Relaxed point defects in Ta5Ge3 (I4/mcm)

Each is one defect in a periodic cell, named by the atoms that it adds and removes. Nearby atoms may have rearranged, and its site needn't be the most stable one. Unless it was free, the lattice is the bulk crystal's, which may come from another functional.

One interstitial O atom (Ge18OTa30), relaxed in r2SCAN with the lattice free:
49
Lattice="-0.0394 -10.1423 0 10.1423 0.0394 0 -5.0514 5.0514 7.7819" pbc="T T T"
Ge 3.315 -8.408 0.029
Ta 5.778 -7.339 0.026
Ta 2.285 -0.729 0.026
Ge 6.74 -1.651 0.235
Ge 5.052 -5.054 1.292
Ta -0.054 -5.039 1.281
Ge 0.001 -0.003 1.292
Ta 5.037 0.052 1.303
Ge 1.649 -6.742 2.349
Ge 6.719 -8.406 2.587
Ta -0.782 -7.897 2.612
Ta 7.337 -5.78 2.558
Ta 2.804 -4.311 2.612
Ge 8.405 -3.317 2.555
Ta 5.802 -2.768 2.593
Ta 0.726 -2.288 2.558
Ge 3.353 -1.669 2.587
Ta 7.857 -0.713 2.593
Ta 4.255 -7.29 2.655
Ta 2.236 0.794 2.655
Ta -0.079 -5.015 3.873
Ge 5.143 -5.015 3.861
Ge -0.038 -0.094 3.861
Ta 5.071 0.018 3.888
O 1.098 -6.191 5.183
Ta 3.005 -5.769 5.183
Ta -2.777 -4.305 5.183
Ge 1.701 -3.335 5.183
Ta 4.333 -2.801 5.183
Ta -0.788 -2.316 5.183
Ge 6.757 -1.668 5.183
Ta 2.245 -0.753 5.183
Ta -2.252 0.717 5.183
Ge 3.401 1.687 5.183
Ta 0.716 2.044 5.183
Ta 5.842 2.843 5.183
Ge -1.719 3.348 5.183
Ta -0.079 -5.015 6.493
Ge 5.143 -5.015 6.505
Ge -0.038 -0.094 6.505
Ta 5.071 0.018 6.478
Ta 2.236 0.794 7.711
Ta 4.295 2.853 7.711
Ta 2.804 -4.311 7.753
Ta -4.34 -2.808 7.773
Ge 3.353 -1.669 7.779
Ta -2.285 -0.753 7.773
Ge -3.384 1.696 7.779
Ta -0.743 2.245 7.753

One interstitial He atom (Ge24HeTa40), relaxed in r2SCAN with the lattice free:
65
Lattice="0.0189 0.019 -10.3933 -0.0154 10.0935 5.178 10.0936 -0.0155 5.178" pbc="T T T"
Ge 0.038 0.024 -9.096
Ta 2.304 0.737 -7.788
Ge 1.698 3.366 -7.803
Ge 0.023 0.029 -6.49
Ta 5.119 0.064 -6.536
Ta 7.855 0.764 -5.205
Ge 3.379 1.697 -5.235
Ta 0.769 2.266 -5.187
Ta 5.819 2.8 -5.204
Ta 2.813 4.319 -5.202
Ge 1.696 6.75 -5.224
Ta 0.026 5.08 -3.9
Ge 5.063 5.076 -3.918
Ge 3.353 8.406 -3.12
Ta 2.242 0.781 -2.611
Ge 6.745 1.69 -2.631
Ta 9.359 2.255 -2.617
Ta 4.312 2.819 -2.618
Ge 1.708 3.402 -2.602
Ta 7.31 4.304 -2.618
Ta 2.823 5.843 -2.576
Ge 8.406 6.736 -2.625
Ta 5.777 7.342 -2.609
Ta 0.789 7.877 -2.576
Ta 5.069 0.014 -1.325
Ta 10.101 5.046 -1.326
Ta 0.004 5.058 -1.302
Ge 5.069 5.061 -1.312
He 3.39 8.445 -0.963
Ge 6.737 8.418 -0.057
Ta 7.84 0.759 -0.047
Ge 3.372 1.686 -0.01
Ta 0.757 2.262 0
Ta 5.814 2.784 -0.047
Ge 8.428 3.373 0.003
Ta 2.809 4.291 -0.007
Ta 7.306 5.807 -0.009
Ge 1.674 6.728 0.001
Ta 9.358 7.852 -0.024
Ta 4.348 7.219 0.141
Ta 2.165 9.402 0.142
Ta 5.098 0.043 1.272
Ge 10.036 0.029 1.303
Ge 5.084 4.981 1.303
Ta 0.003 5.057 1.3
Ta 5.038 10.092 1.255
Ge 6.762 1.707 2.571
Ta 9.359 2.284 2.6
Ta 4.293 2.765 2.589
Ta 7.339 4.304 2.6
Ta 2.804 5.784 2.579
Ge 8.442 6.746 2.576
Ta 5.821 7.28 2.567
Ta 0.73 7.858 2.579
Ge 3.358 8.412 2.598
Ta 7.859 9.351 2.56
Ge 10.066 0.005 3.874
Ge 5.061 5.011 3.874
Ta 4.31 7.288 5.063
Ta 2.234 9.363 5.063
Ge 8.416 3.361 5.182
Ta 7.302 5.796 5.178
Ta 9.331 7.847 5.171
Ge 6.726 8.41 5.168
Ta 7.805 9.332 7.767

One interstitial N atom (Ge24NTa40), relaxed in r2SCAN with the lattice free:
65
Lattice="0 0 -10.3719 0.029 10.1312 5.1859 10.1312 0.029 -5.1859" pbc="T T T"
Ta 9.378 2.291 -12.969
Ta 5.044 0.035 -11.675
Ta 7.896 0.779 -10.362
Ge 3.358 1.721 -10.407
Ta 5.822 2.795 -10.351
Ge 8.44 3.415 -10.38
Ta 7.317 5.863 -10.431
Ta 9.376 7.922 -10.431
Ge 0.01 0.002 -9.077
Ta 5.021 0.058 -9.088
Ge 5.077 5.069 -9.077
Ta 10.138 5.101 -9.081
Ta 2.252 0.768 -7.783
Ge 6.787 1.78 -7.783
Ta 9.411 2.295 -7.783
Ta 4.311 2.827 -7.783
Ge 1.696 3.383 -7.783
Ta 7.345 4.36 -7.783
Ta 2.817 5.832 -7.783
Ge 8.452 6.787 -7.783
Ta 5.83 7.334 -7.783
Ta 7.905 9.409 -7.783
Ge 0.01 0.002 -6.489
Ta 5.021 0.058 -6.478
Ta 0.016 5.063 -6.486
Ge 5.077 5.069 -6.489
Ta 10.138 5.101 -6.485
Ge 6.778 8.461 -5.44
Ta 7.896 0.779 -5.204
Ge 3.358 1.721 -5.158
Ta 0.756 2.286 -5.22
Ta 5.822 2.795 -5.215
Ge 8.44 3.415 -5.186
Ta 2.793 4.323 -5.22
Ge 1.693 6.77 -5.194
Ta 4.329 7.314 -5.176
Ta 2.312 9.388 -5.165
Ta 7.317 5.863 -5.135
Ta 9.376 7.922 -5.135
Ge 0.082 0.045 -3.916
Ta 5.044 0.035 -3.89
Ge 5.034 4.997 -3.916
Ta 2.31 0.776 -2.597
Ge 6.76 1.7 -2.597
Ta 4.302 2.769 -2.597
Ge 1.693 3.386 -2.597
Ta 7.315 4.314 -2.597
Ta 2.813 5.799 -2.597
Ge 8.48 6.759 -2.597
Ta 5.801 7.161 -2.597
Ta 0.747 7.865 -2.597
Ge 3.328 8.423 -2.597
N 6.193 9.046 -2.597
Ta 8.078 9.438 -2.597
Ge 0.082 0.045 -1.277
Ge 5.034 4.997 -1.277
Ta 0.756 2.286 0.027
Ta 2.793 4.323 0.027
Ge 1.693 6.77 0
Ta 4.329 7.314 -0.018
Ta 2.312 9.388 -0.029
Ge 6.778 8.461 0.246
Ta 0.016 5.063 1.292
Ta 0.794 7.895 2.589
Ge 3.408 8.45 2.589

One interstitial F atom (FGe24Ta40), relaxed in r2SCAN with the lattice free:
65
Lattice="0 0 -10.3642 0.0227 10.1405 5.1821 10.1405 0.0227 -5.1821" pbc="T T T"
Ge 10.134 0.025 -14.25
Ta 9.38 2.287 -12.959
Ta 5.041 0.039 -11.659
Ge 10.134 0.025 -11.669
Ta 10.144 5.1 -11.664
Ge 3.342 1.739 -10.406
Ge 8.437 3.408 -10.374
Ta 7.317 5.863 -10.424
Ta 9.381 7.927 -10.424
Ta 7.898 0.762 -10.319
Ta 5.819 2.79 -10.317
Ta 4.979 0.101 -9.095
Ge 5.078 5.087 -9.068
Ta 10.139 5.104 -9.076
Ta 2.243 0.772 -7.777
Ge 6.791 1.725 -7.777
Ta 9.416 2.275 -7.777
Ta 4.308 2.837 -7.777
Ge 1.687 3.393 -7.777
Ta 7.344 4.348 -7.777
Ta 2.816 5.841 -7.777
Ge 8.455 6.788 -7.777
Ta 5.833 7.359 -7.777
Ta 7.884 9.41 -7.777
Ta 4.979 0.101 -6.459
Ge 5.078 5.087 -6.487
Ta 10.139 5.104 -6.478
Ge 6.77 8.474 -5.406
Ta 7.898 0.762 -5.235
Ta 0.746 2.297 -5.226
Ta 5.819 2.79 -5.238
Ge 8.437 3.408 -5.18
Ta 2.783 4.334 -5.226
Ge 1.695 6.784 -5.192
Ge 3.342 1.739 -5.148
Ta 7.317 5.863 -5.13
Ta 4.341 7.323 -5.137
Ta 9.381 7.927 -5.13
Ta 2.314 9.402 -5.134
Ta 5.041 0.039 -3.895
Ge 0.13 0.061 -3.936
Ge 5.02 4.95 -3.936
Ta 10.144 5.1 -3.891
Ta 2.336 0.786 -2.595
Ge 6.763 1.698 -2.595
Ta 4.294 2.745 -2.595
Ge 1.686 3.394 -2.595
Ta 7.311 4.321 -2.595
Ta 2.828 5.805 -2.595
Ge 8.477 6.766 -2.595
Ta 5.784 7.009 -2.595
Ta 0.755 7.877 -2.595
Ge 3.378 8.43 -2.595
F 6.252 8.991 -2.595
Ta 8.235 9.46 -2.595
Ge 0.13 0.061 -1.254
Ge 5.02 4.95 -1.254
Ta 4.341 7.323 -0.053
Ta 2.314 9.402 -0.056
Ta 0.746 2.297 0.036
Ta 2.783 4.334 0.036
Ge 1.695 6.784 0.002
Ge 6.77 8.474 0.216
Ta 0.782 7.91 2.587
Ge 3.405 8.458 2.587

One interstitial C atom (CGe24Ta40), relaxed in r2SCAN with the lattice free:
65
Lattice="0.0307 0.0306 10.3578 0.0065 -10.1048 5.1488 10.1048 -0.0065 -5.1488" pbc="T T T"
Ge 10.1 -0.008 -3.862
Ta 7.857 -0.751 -2.557
Ta 7.311 -4.266 0.021
Ta 4.3 -2.801 0.008
Ta 9.366 -2.249 0.025
Ge 6.743 -1.677 -0.003
Ta 2.256 -0.757 0.008
Ge 8.528 -6.64 0.341
Ge 5.054 -5.061 1.287
Ta 4.975 -0.082 1.265
Ge 6.752 -8.416 2.552
Ta 9.373 -7.855 2.639
Ta 4.312 -7.304 2.591
Ta 7.312 -5.795 2.639
Ta 2.789 -4.312 2.567
Ge 8.44 -3.364 2.612
Ta 5.817 -2.792 2.584
Ta 0.744 -2.267 2.567
Ge 3.348 -1.708 2.632
Ta 7.872 -0.775 2.588
Ta 5.064 -10.103 3.832
Ta 0.027 -5.029 3.9
Ge 5.042 -5.02 3.879
Ta 10.125 -5.043 3.926
Ge 0.036 -0.015 3.879
Ta 5.051 -0.005 3.858
Ta 7.877 -9.351 5.119
Ge 3.385 -8.418 5.146
Ta 5.817 -7.29 5.119
Ge 1.73 -3.326 5.126
Ta 0.797 -7.85 5.17
Ge 8.437 -6.73 5.206
Ta 2.813 -5.795 5.174
Ta 7.325 -4.29 5.167
Ta 4.334 -2.767 5.191
Ta 9.375 -2.242 5.194
Ge 6.776 -1.66 5.183
Ta 2.289 -0.723 5.191
Ta 0.103 -4.953 6.494
Ge 5.083 -5.033 6.471
Ta 10.122 -5.046 6.514
Ge 6.662 -8.506 7.417
Ta 2.271 -9.344 7.733
Ta 4.288 -7.289 7.737
Ge 1.699 -6.721 7.761
Ta 2.822 -4.278 7.751
Ge 8.437 -3.35 7.784
Ta 5.838 -2.769 7.774
Ta 0.778 -2.234 7.751
Ge 3.4 -1.657 7.759
Ta 9.362 -7.843 7.858
Ta 7.324 -5.806 7.858
C 7.61 -7.558 9.058
Ge 5.065 -5.013 9.058
Ge 0.043 0.009 9.058
Ta 7.896 -9.31 10.258
Ge 3.403 -8.385 10.332
Ta 0.772 -7.836 10.315
Ta 5.858 -7.272 10.258
Ta 2.821 -5.786 10.342
Ge 1.709 -3.347 10.357
Ge 0.03 -10.078 11.62
Ta 5.098 -10.069 11.601
Ta 2.294 -9.323 12.922
Ge 1.713 -6.724 12.933

One interstitial B atom (BGe24Ta40), relaxed in r2SCAN with the lattice free:
65
Lattice="-0.0157 0.0158 -10.413 0.0178 10.0902 5.191 10.0902 0.0178 -5.191" pbc="T T T"
Ta 9.36 2.3 -13.019
Ta 4.958 0.149 -11.769
Ta 7.828 0.765 -10.384
Ta 5.831 2.8 -10.42
Ge 8.438 3.389 -10.407
Ta 7.316 5.825 -10.401
Ta 9.39 7.899 -10.401
Ge 3.371 1.736 -10.311
Ge 0.078 0.062 -9.132
Ge 5.045 5.029 -9.132
Ta 5.802 7.311 -7.981
Ta 7.904 9.412 -7.981
Ta 2.29 0.784 -7.788
Ge 6.759 1.726 -7.832
Ta 9.366 2.311 -7.783
Ta 4.323 2.816 -7.788
Ge 1.711 3.396 -7.843
Ta 7.321 4.352 -7.818
Ta 2.825 5.837 -7.828
Ge 8.438 6.777 -7.813
Ta 5.066 0.041 -6.55
Ge 0.001 0.031 -6.518
Ta 0.061 5.046 -6.502
Ge 5.076 5.105 -6.518
Ge 6.712 8.502 -5.87
Ta 7.892 0.814 -5.193
Ge 3.387 1.719 -5.219
Ta 0.778 2.283 -5.233
Ta 5.817 2.846 -5.215
Ge 8.419 3.439 -5.205
Ta 2.824 4.329 -5.233
Ge 1.735 6.759 -5.216
Ta 4.36 7.369 -5.193
Ta 2.324 9.366 -5.229
Ta 7.298 5.894 -5.13
Ta 9.321 7.916 -5.13
B 7.301 7.913 -4.007
Ta 5.165 10.05 -3.981
Ta 5.071 0.035 -3.945
Ge 0.025 0.057 -3.898
Ta 0.026 5.081 -3.911
Ge 5.05 5.082 -3.898
Ta 2.286 0.786 -2.608
Ge 6.761 1.716 -2.619
Ta 4.32 2.82 -2.608
Ge 1.708 3.399 -2.608
Ta 7.319 4.32 -2.603
Ta 2.813 5.831 -2.592
Ta 0.772 7.876 -2.627
Ge 3.398 8.438 -2.641
Ge 8.487 6.727 -2.482
Ta 5.805 7.294 -2.511
Ta 7.92 9.409 -2.511
Ge 0.075 0.046 -1.291
Ge 5.061 5.032 -1.291
Ta 0.021 5.086 -1.307
Ge 6.769 8.445 -0.051
Ta 0.776 2.312 -0.016
Ta 2.794 4.33 -0.016
Ge 1.686 6.778 -0.014
Ta 4.31 7.305 -0.002
Ta 2.278 9.38 -0.024
Ta 0.029 5.077 1.302
Ta 0.804 7.878 2.588
Ge 3.408 8.435 2.572

One interstitial S atom (Ge24STa40), relaxed in r2SCAN with the lattice free:
65
Lattice="0.033 0.033 -10.4722 0.0349 10.1066 5.2038 10.1066 0.0348 5.2037" pbc="T T T"
Ta 2.323 0.782 -7.822
Ta 0.088 5.123 -6.578
Ta 2.855 4.338 -5.256
Ge 3.358 1.701 -5.172
Ta 0.775 2.284 -5.239
Ge 1.742 6.778 -5.227
Ta 7.918 0.788 -5.085
Ta 5.825 2.882 -5.085
Ge 5.071 5.167 -3.937
Ge 0.132 10.106 -3.937
Ge 3.359 8.394 -2.886
Ta 9.43 2.323 -2.706
Ta 7.36 4.393 -2.706
Ta 2.256 0.775 -2.595
Ge 6.773 1.736 -2.638
Ta 4.32 2.856 -2.647
Ge 1.741 3.403 -2.625
Ta 2.802 5.823 -2.614
Ta 5.853 7.393 -2.618
Ta 0.788 7.837 -2.614
Ge 5.086 5.148 -1.358
Ge 0.112 10.121 -1.358
Ta 5.076 0.039 -1.258
Ta 0.042 5.077 -1.329
Ta 4.794 9.829 -1.221
Ge 8.484 3.448 -0.275
Ta 7.908 0.743 -0.218
Ta 5.779 2.871 -0.218
Ta 9.41 7.925 -0.052
Ge 3.388 1.709 0.017
Ta 0.793 2.256 0.025
Ta 2.858 4.324 0.003
Ta 7.356 5.846 -0.036
Ge 1.716 6.751 -0.018
Ta 4.324 7.279 0.047
Ge 6.773 8.428 0.031
Ta 2.244 9.359 0.047
Ge 10.091 0.076 1.303
Ta 0.031 5.067 1.295
Ge 5.112 5.055 1.303
Ta 10.129 5.092 1.25
Ta 5.079 10.114 1.347
Ta 5.078 0.041 1.391
Ge 7.117 2.081 1.725
Ta 4.438 2.737 2.643
Ge 1.759 3.375 2.601
Ta 2.842 5.816 2.616
Ge 8.474 6.811 2.579
Ta 5.847 7.326 2.609
Ta 0.781 7.877 2.616
Ta 7.927 9.39 2.557
Ta 9.488 2.348 2.663
Ta 7.385 4.451 2.663
Ge 3.403 8.439 2.659
S 6.293 1.257 3.615
Ge 10.086 0.051 3.922
Ge 5.087 5.05 3.922
Ge 8.452 3.415 5.163
Ta 7.327 5.863 5.229
Ta 4.347 7.355 5.174
Ta 9.395 7.928 5.207
Ge 6.78 8.459 5.221
Ta 2.32 9.382 5.174
Ge 8.446 6.829 7.805
Ta 7.808 9.508 7.847
